Relaxed structures: P21/c As2Se3(010) on P63/mmc WSe2(0001)

2 cells of As2Se3(010) on 11 of WSe2(0001), with [100] along [5-4-10]; the film is strained by +3.2% and −3.7% in the plane and +0.7% along its normal. The learned potential PET-MAD placed the film on the substrate, for up to three pairs of terminations. DFT then relaxed up to 6 Å on each side of the interface, with the rest of the substrate held and the rest of the film rigid, and the same atoms of each slab alone.

The interface (40 As, 148 Se and 44 W atoms), relaxed in r2SCAN+rVV10:
232
Lattice="-1.6497 8.5719 0 -11.5476 -2.8573 0 0 0 64" pbc="T T F"
Se -9.892 -1.912 7.305
Se -11.541 0.946 7.305
Se -8.242 0.946 7.305
Se -4.943 0.946 7.305
Se -1.643 0.946 7.305
Se -9.892 3.803 7.305
Se -6.592 3.803 7.305
Se -3.293 3.803 7.305
Se -8.242 6.66 7.305
Se -4.943 6.66 7.305
Se -1.643 6.66 7.305
W -11.544 -0.959 8.969
W -8.245 -0.959 8.969
W -4.945 -0.959 8.969
W -9.894 1.898 8.969
W -6.595 1.898 8.969
W -3.296 1.898 8.969
W -11.544 4.755 8.969
W -8.245 4.755 8.969
W -4.945 4.755 8.969
W -1.646 4.755 8.969
W -3.296 7.613 8.969
Se -9.894 -1.912 10.629
Se -11.544 0.945 10.629
Se -8.245 0.945 10.629
Se -4.945 0.945 10.629
Se -1.646 0.945 10.629
Se -9.894 3.803 10.629
Se -6.595 3.802 10.629
Se -3.296 3.802 10.629
Se -8.245 6.66 10.629
Se -4.945 6.66 10.629
Se -1.646 6.66 10.629
Se -11.548 -0.952 13.945
Se -8.248 -0.952 13.945
Se -4.949 -0.952 13.945
Se -9.898 1.905 13.945
Se -6.599 1.905 13.945
Se -3.299 1.905 13.945
Se -11.548 4.762 13.945
Se -8.248 4.762 13.945
Se -4.949 4.762 13.945
Se -1.65 4.762 13.945
Se -3.299 7.619 13.945
W -9.898 -1.905 15.611
W -11.548 0.952 15.611
W -8.248 0.952 15.611
W -4.949 0.952 15.611
W -1.65 0.952 15.611
W -9.898 3.81 15.611
W -6.599 3.81 15.611
W -3.299 3.81 15.611
W -8.248 6.667 15.611
W -4.949 6.667 15.611
W -1.65 6.667 15.611
Se -11.548 -0.952 17.277
Se -8.248 -0.952 17.277
Se -4.949 -0.952 17.277
Se -9.898 1.905 17.277
Se -6.599 1.905 17.277
Se -3.299 1.905 17.277
Se -11.548 4.762 17.277
Se -8.248 4.762 17.277
Se -4.949 4.762 17.277
Se -1.65 4.762 17.277
Se -3.299 7.619 17.277
Se -9.898 -1.905 20.487
Se -11.548 0.952 20.487
Se -8.248 0.952 20.487
Se -4.949 0.952 20.487
Se -1.65 0.952 20.487
Se -9.898 3.81 20.487
Se -6.599 3.81 20.487
Se -3.299 3.81 20.487
Se -8.248 6.667 20.487
Se -4.949 6.667 20.487
Se -1.65 6.667 20.487
W -11.548 -0.952 22.153
W -8.248 -0.952 22.153
W -4.949 -0.952 22.153
W -9.898 1.905 22.153
W -6.599 1.905 22.153
W -3.299 1.905 22.153
W -11.548 4.762 22.153
W -8.248 4.762 22.153
W -4.949 4.762 22.153
W -1.65 4.762 22.153
W -3.299 7.619 22.153
Se -9.898 -1.905 23.819
Se -11.548 0.952 23.819
Se -8.248 0.952 23.819
Se -4.949 0.952 23.819
Se -1.65 0.952 23.819
Se -9.898 3.81 23.819
Se -6.599 3.81 23.819
Se -3.299 3.81 23.819
Se -8.248 6.667 23.819
Se -4.949 6.667 23.819
Se -1.65 6.667 23.819
Se -11.521 -0.97 27.104
Se -8.22 -0.963 27.113
Se -4.927 -0.965 27.117
Se -9.867 1.895 27.105
Se -6.576 1.896 27.12
Se -3.282 1.886 27.109
Se -11.525 4.745 27.112
Se -1.63 4.75 27.103
Se -8.226 4.753 27.118
Se -4.929 4.751 27.111
Se -3.277 7.607 27.112
W -9.867 -1.921 28.774
W -11.519 0.941 28.762
W -8.229 0.939 28.782
W -4.928 0.938 28.785
W -1.629 0.942 28.776
W -9.878 3.793 28.779
W -6.575 3.804 28.784
W -3.279 3.791 28.77
W -8.226 6.659 28.785
W -4.924 6.654 28.78
W -1.63 6.652 28.779
Se -11.512 -0.959 30.421
Se -9.879 1.89 30.447
Se -6.582 1.899 30.444
Se -3.28 1.892 30.449
Se -11.527 4.747 30.447
Se -4.914 4.75 30.447
Se -1.623 4.732 30.425
Se -8.234 4.753 30.443
Se -3.277 7.614 30.446
Se -8.227 -0.964 30.454
Se -4.92 -0.969 30.451
Se -1.134 1.813 33.51
Se -1.927 6.179 33.508
Se -5.993 0.643 33.585
Se -6.823 4.907 33.583
As -11.3 0.86 34.116
As -12.117 5.211 34.167
As -8.025 1.768 34.264
As -8.856 6.029 34.269
Se -3.943 3.521 34.554
Se -4.781 7.784 34.575
Se -9.32 -0.049 35.239
Se -10.154 4.232 35.26
As -2.678 5.315 35.628
As -5.056 0.151 35.719
As -1.884 1.018 35.657
As -5.864 4.455 35.713
Se -12.209 1.317 36.267
Se -13.048 5.634 36.319
Se -7.266 2.587 36.414
Se -8.099 6.854 36.413
Se -3.509 3.087 38.418
Se -4.334 7.373 38.418
Se -9.895 1.485 38.712
Se -10.719 5.771 38.712
As -4.821 1.205 39.267
As -5.645 5.491 39.267
As -7.965 0.317 39.527
Se -0.494 1.436 39.506
As -8.79 4.603 39.527
Se -1.319 5.722 39.506
As -1.776 -0.383 40.512
Se -6.681 2.136 40.534
As -2.6 3.903 40.512
Se -7.506 6.422 40.534
As -10.187 -2.366 40.774
As -11.012 1.919 40.774
Se -3.705 0.777 41.33
Se -4.53 5.063 41.33
Se -8.867 -0.492 41.626
Se -9.692 3.794 41.626
Se -0.865 1.709 43.443
Se -1.69 5.995 43.443
Se -6.02 0.455 43.735
Se -6.844 4.741 43.735
As -11.103 0.736 44.289
As -11.928 5.022 44.289
Se -3.878 3.368 44.533
Se -4.703 7.653 44.533
As -7.954 1.616 44.553
As -8.778 5.902 44.553
As -1.767 0.898 45.541
As -2.592 5.184 45.541
Se -9.242 -0.203 45.556
Se -10.067 4.083 45.556
As -4.914 0.019 45.802
As -5.739 4.305 45.802
Se -12.208 1.167 46.359
Se -13.033 5.452 46.359
Se -7.051 2.426 46.653
Se -7.876 6.712 46.653
Se -3.509 3.087 48.471
Se -4.334 7.373 48.471
Se -9.895 1.485 48.766
Se -10.719 5.771 48.766
As -4.821 1.205 49.32
As -5.645 5.491 49.32
As -7.965 0.317 49.58
Se -0.494 1.436 49.559
As -8.79 4.603 49.58
Se -1.319 5.722 49.559
As -1.776 -0.383 50.566
Se -6.681 2.136 50.587
As -2.6 3.903 50.566
Se -7.506 6.422 50.587
As -10.187 -2.366 50.828
As -11.012 1.919 50.828
Se -3.705 0.777 51.384
Se -4.53 5.063 51.384
Se -8.867 -0.492 51.679
Se -9.692 3.794 51.679
Se -0.856 1.897 53.59
Se -1.68 6.183 53.59
Se -5.996 0.602 53.779
Se -6.821 4.888 53.779
As -11.089 0.914 54.445
As -11.914 5.2 54.445
As -7.937 1.778 54.606
As -8.761 6.064 54.606
Se -3.839 3.53 54.675
Se -4.664 7.815 54.675
Se -9.206 -0.042 55.63
Se -10.031 4.244 55.63
As -1.748 1.068 55.674
As -2.573 5.354 55.674
As -4.932 0.185 55.862
As -5.757 4.471 55.862
Se -12.174 1.336 56.521
Se -12.999 5.622 56.521
Se -7.042 2.58 56.685
Se -7.867 6.866 56.685

The strained slab of P21/c As2Se3(010) alone (40 As and 60 Se atoms), relaxed in r2SCAN+rVV10:
100
Lattice="-1.6497 8.5719 0 -11.5476 -2.8573 0 0 0 38.4" pbc="T T F"
Se -0.952 1.732 7.577
Se -1.777 6.018 7.577
Se -6.036 0.493 7.736
Se -6.861 4.779 7.736
As -11.182 0.74 8.381
As -12.007 5.026 8.381
As -8.004 1.619 8.572
Se -3.905 3.391 8.609
As -8.829 5.905 8.572
Se -4.73 7.677 8.609
Se -9.269 -0.183 9.603
Se -10.094 4.103 9.603
As -1.826 0.908 9.661
As -2.65 5.194 9.661
As -4.964 0.045 9.807
As -5.789 4.331 9.807
Se -12.242 1.181 10.457
Se -13.067 5.467 10.457
Se -7.132 2.469 10.65
Se -7.957 6.755 10.65
Se -3.563 2.945 12.569
Se -4.388 7.231 12.569
Se -9.949 1.342 12.864
Se -10.774 5.628 12.864
As -4.875 1.063 13.418
As -5.699 5.349 13.418
As -8.02 0.175 13.678
Se -0.548 1.294 13.657
As -8.844 4.461 13.678
Se -1.373 5.58 13.657
Se -6.735 1.994 14.685
As -2.655 3.76 14.664
Se -7.56 6.28 14.685
As -3.479 8.046 14.664
As -10.241 -2.509 14.926
As -11.066 1.777 14.926
Se -3.759 0.635 15.482
Se -4.584 4.921 15.482
Se -8.921 -0.635 15.777
Se -9.746 3.651 15.777
Se -0.919 1.567 17.594
Se -1.744 5.853 17.594
Se -6.074 0.312 17.886
Se -6.899 4.598 17.886
As -11.157 0.593 18.441
As -11.982 4.879 18.441
As -8.008 1.473 18.705
Se -3.933 3.225 18.684
As -8.832 5.759 18.705
Se -4.757 7.511 18.684
Se -9.296 -0.345 19.707
As -1.821 0.755 19.692
Se -10.121 3.941 19.707
As -2.646 5.041 19.692
As -4.968 -0.124 19.953
As -5.793 4.162 19.953
Se -12.262 1.024 20.511
Se -13.087 5.31 20.511
Se -7.106 2.284 20.804
Se -7.93 6.57 20.804
Se -3.563 2.945 22.623
Se -4.388 7.231 22.623
Se -9.949 1.342 22.917
Se -10.774 5.628 22.917
As -4.875 1.063 23.471
As -5.699 5.349 23.471
As -8.02 0.175 23.732
Se -0.548 1.294 23.71
As -8.844 4.461 23.732
Se -1.373 5.58 23.71
Se -6.735 1.994 24.738
As -2.655 3.76 24.717
Se -7.56 6.28 24.738
As -3.479 8.046 24.717
As -10.241 -2.509 24.979
As -11.066 1.777 24.979
Se -3.759 0.635 25.535
Se -4.584 4.921 25.535
Se -8.921 -0.635 25.831
Se -9.746 3.651 25.831
Se -0.91 1.754 27.741
Se -1.734 6.04 27.741
Se -6.051 0.459 27.93
Se -6.875 4.745 27.93
As -11.143 0.771 28.597
As -11.968 5.057 28.597
As -7.991 1.635 28.758
Se -3.893 3.387 28.826
As -8.816 5.921 28.758
Se -4.718 7.673 28.826
Se -9.26 -0.185 29.781
As -1.802 0.926 29.826
Se -10.085 4.101 29.781
As -2.627 5.212 29.826
As -4.986 0.042 30.014
As -5.811 4.328 30.014
Se -12.229 1.194 30.672
Se -13.053 5.48 30.672
Se -7.097 2.438 30.836
Se -7.921 6.724 30.836
